Relaxed surfaces of NbPd2 (Immm)

Miller indices refer to the conventional cell with roughly a = 2.8 Å, b = 3.9 Å, c = 8.4 Å. A slab's termination, or an adsorbate's site, needn't be the most stable one. Unless it was free, the lattice is the bulk crystal's, which may come from another functional.

A (110) slab (4 Nb and 8 Pd atoms), relaxed in RPBE:
12
Lattice="4.9021 0 0 -2.4511 4.2644 0 0 0 21.7629" pbc="T T F"
Pd 2.516 1.403 7.393
Pd 0.065 2.862 7.393
Nb 0.103 0 7.517
Nb 3.183 0 9.7
Pd 0.746 1.407 9.707
Pd 3.197 2.857 9.707
Nb 1.572 0 12.063
Pd 4.01 1.407 12.056
Pd 1.558 2.857 12.056
Nb 4.652 0 14.246
Pd 2.239 1.403 14.37
Pd -0.212 2.862 14.37

A (110) slab with CO added as an adsorbate (1 C, 12 Nb, 1 O and 24 Pd atoms), relaxed in RPBE with the first 18 atoms held:
38
Lattice="-7.3532 4.2644 0 -7.3532 -4.2644 0 0 0 21.7629" pbc="T T F"
Pd -9.739 -2.862 6.143
Pd -12.19 -1.403 6.143
Pd -7.288 -1.403 6.143
Pd -12.19 1.403 6.143
Pd -7.288 1.403 6.143
Pd -9.739 2.862 6.143
Nb -14.603 0 6.267
Nb -9.701 0 6.267
Nb -4.799 0 6.267
Nb -11.523 0 8.45
Nb -6.621 0 8.45
Nb -1.719 0 8.45
Pd -6.607 -2.857 8.457
Pd -9.059 -1.407 8.457
Pd -4.156 -1.407 8.457
Pd -9.059 1.407 8.457
Pd -4.156 1.407 8.457
Pd -6.607 2.857 8.457
Pd -8.232 -2.846 10.805
Pd -10.718 -1.403 10.803
Pd -5.788 -1.408 10.797
Nb -13.138 -0.003 10.787
Nb -8.235 0 10.826
Nb -3.322 0 10.797
Pd -10.719 1.402 10.803
Pd -5.788 1.406 10.797
Pd -8.232 2.846 10.806
Nb -9.945 -0.001 12.962
Nb -5.118 -0.001 12.983
Pd -5.074 -2.863 13.143
Pd -7.523 -1.405 13.122
Pd -2.645 -1.407 13.096
Nb -0.267 0 13.084
Pd -7.523 1.402 13.123
Pd -2.646 1.407 13.097
Pd -5.074 2.86 13.145
C -13.438 -0.016 14.627
O -13.092 -0.013 15.767
